Relaxed surfaces of Bi4Si3O12 (I-43d)

Miller indices refer to the conventional cell with roughly a = 10.3 Å. A slab's termination, or an adsorbate's site, needn't be the most stable one. Unless it was free, the lattice is the bulk crystal's, which may come from another functional.

A (100) slab (16 Bi, 48 O and 12 Si atoms), relaxed in r2SCAN+rVV10 with the first 36 atoms held:
76
Lattice="10.2431 0 0 0 10.2431 0 0 0 27.1348" pbc="T T F"
O 5.734 6.467 11.39
O 4.51 8.898 11.39
O 9.859 6.337 11.619
O 0.384 9.027 11.619
Bi 1.725 6.846 11.843
Bi 8.518 8.518 11.843
O 2.177 0.612 12.222
O 8.066 4.51 12.222
Si 5.122 7.682 12.287
O 8.294 0.384 12.352
O 1.949 4.738 12.352
Bi 4.285 0.836 12.731
Bi 5.958 4.285 12.731
O 6.467 2.177 12.955
O 3.777 2.945 12.955
O 3.906 7.07 13.184
O 6.337 8.294 13.184
Si 7.682 1.28 13.567
Si 2.561 3.841 13.567
O 1.216 7.07 13.951
O 9.027 8.294 13.951
O 8.898 2.177 14.179
O 1.345 2.945 14.179
Bi 0.836 0.836 14.404
Bi 9.407 4.285 14.404
O 7.07 0.384 14.783
O 3.173 4.738 14.783
Si 0 7.682 14.848
O 2.945 0.612 14.912
O 7.299 4.51 14.912
Bi 3.397 6.846 15.292
Bi 6.846 8.518 15.292
O 5.505 6.337 15.516
O 4.738 9.027 15.516
O 9.631 6.467 15.744
O 0.612 8.898 15.744
O 7.852 10.161 7.909
O 5.633 8.389 8.332
O 5.821 2.162 8.645
Si 7.07 9.026 8.782
O 3.385 3.397 9.185
Bi 7.722 1.495 9.347
Bi 6.387 6.09 9.337
O 7.863 7.722 9.307
Bi 4.234 9.815 9.387
Si 4.784 2.812 9.734
O 8.165 5.147 9.701
O 2.29 9.195 9.98
O 0.641 1.071 10.125
O 6.721 10.004 10.113
O 10.142 3.861 10.548
O 5.645 3.875 10.613
O 4.347 1.484 10.664
Bi 1.741 2.884 10.684
Si 1.357 10.113 10.936
Si 9.083 4.983 11.016
Si 3.962 0.138 16.119
Si 6.479 5.252 16.199
O 0.524 1.246 16.522
Bi 6.863 2.237 16.45
O 9.469 3.638 16.471
O 5.02 1.26 16.587
O 5.762 4.051 17.01
O 1.599 5.361 17.021
O 7.411 6.17 17.154
Si 9.905 2.309 17.401
O 3.043 10.217 17.434
Bi 9.356 5.55 17.748
Bi 2.6 3.626 17.788
O 2.741 7.643 17.828
Bi 1.265 9.275 17.798
O 8.507 1.725 17.95
Si 1.948 6.339 18.353
O 0.7 2.959 18.49
O 0.512 6.976 18.803
O 2.731 5.204 19.226

A (110) slab (24 Bi, 72 O and 18 Si atoms), relaxed in r2SCAN+rVV10 with the first 46 atoms held:
114
Lattice="8.8708 0 0 -2.9569 8.3635 0 0 0 37.3658" pbc="T T F"
Si 6.653 1.568 14.156
O 2.049 0.938 14.473
O 5.787 5.787 14.543
Bi -0.03 4.182 15.061
Bi 4.405 4.182 15.061
O 6.484 0.938 15.65
O 1.351 5.787 15.58
Si 2.218 1.568 15.967
O 3.791 1.945 16.168
O 1.351 2.93 16.192
Bi 5.431 7.681 16.244
O 3.791 6.259 16.445
O 5.787 3.828 16.711
Si 2.218 6.273 16.872
O 1.68 0.459 17.034
O 1.68 7.751 17.299
Bi 5.431 1.408 17.5
O -0.645 4.342 17.552
O 6.484 6.313 17.576
Si 6.653 4.704 17.778
O 7.594 0.153 18.094
O 2.049 5.294 18.165
Bi 0.996 3.456 18.683
Bi -0.483 7.638 18.683
O 3.527 1.112 19.201
O 6.116 4.335 19.271
Si 8.132 0.523 19.588
O 0.834 0.16 19.814
O 7.963 2.131 19.79
Bi 3.953 5.59 19.865
O 3.159 3.569 20.067
O 0.202 4.641 20.332
Si 3.696 2.091 20.494
O 4.308 8.01 20.655
O 5.269 2.077 20.921
Bi 6.91 3.499 21.122
O 2.312 6.127 21.198
O -0.127 7.112 21.173
Si 0.739 5.75 21.399
O 5.006 5.12 21.716
O 2.83 1.605 21.786
Bi 1.448 0 22.304
Bi 5.884 0 22.304
O 7.265 1.605 22.823
O 0.57 5.12 22.893
Si 5.175 5.75 23.21
O 4.095 5.894 7.52
Bi 3.226 7.929 8.229
O 7.298 1.314 8.458
O 6.673 5.691 8.641
Si 5.064 5.689 8.788
Bi 2.474 3.264 9.115
O 0.813 2.023 9.485
O -0.107 7.667 9.499
O 4.68 7.11 9.576
Si 8.09 1.939 9.732
O 4.571 4.41 9.705
O 7.467 3.41 10.107
O 3.652 1.867 10.162
Bi -0.824 5.622 10.188
O 2.348 8.214 10.302
Si 3.7 0.236 10.482
O 1.778 4.377 10.765
O 7.87 1.084 11.125
Bi 5.439 3.324 11.398
Bi 4.038 7.532 11.705
O 6.432 5.341 11.88
O 3.185 0.111 12.024
Si 2.212 4.684 12.319
Bi 0.987 1.424 12.592
O 3.777 4.285 12.561
O 2.025 6.269 12.601
O -2.689 7.737 12.866
O 5.978 0.518 13.123
O 1.293 3.793 13.334
Si -2.198 6.242 13.255
O -0.632 6.171 13.644
Bi 0.973 7.682 13.888
O -0.633 1.871 13.961
O 5.872 2.993 13.953
O -2.111 6.053 23.404
O 4.393 7.174 23.413
Bi 2.451 3.501 23.477
O 0.847 1.99 23.722
O -0.186 7.975 24.032
Si -0.72 2.061 24.11
O 4.499 4.7 24.243
O -1.211 3.556 24.5
O 5.255 0.103 24.805
O 3.504 2.087 24.765
Bi -0.491 5.605 24.774
Si 3.691 0.503 25.047
O 1.706 4.292 25.342
O 7.911 1.159 25.486
Bi 5.516 3.351 25.661
Bi 3.96 7.506 25.967
O 6.391 5.265 26.241
O 3.256 0.195 26.6
Si 2.221 4.418 26.884
O 3.827 4.032 27.064
Bi 0.655 1.44 27.178
O 2.174 6.049 27.203
O 5.988 7.591 27.258
Si 6.612 6.121 27.634
O 6.049 0.229 27.661
O 6.158 2.928 27.79
O 1.371 3.486 27.867
O -0.665 6.205 27.881
Bi 0.995 7.446 28.251
Si 6.543 1.507 28.577
O 8.152 1.509 28.725
O 5.82 5.496 28.908
Bi 4.705 3.747 29.137
O 5.574 1.713 29.846
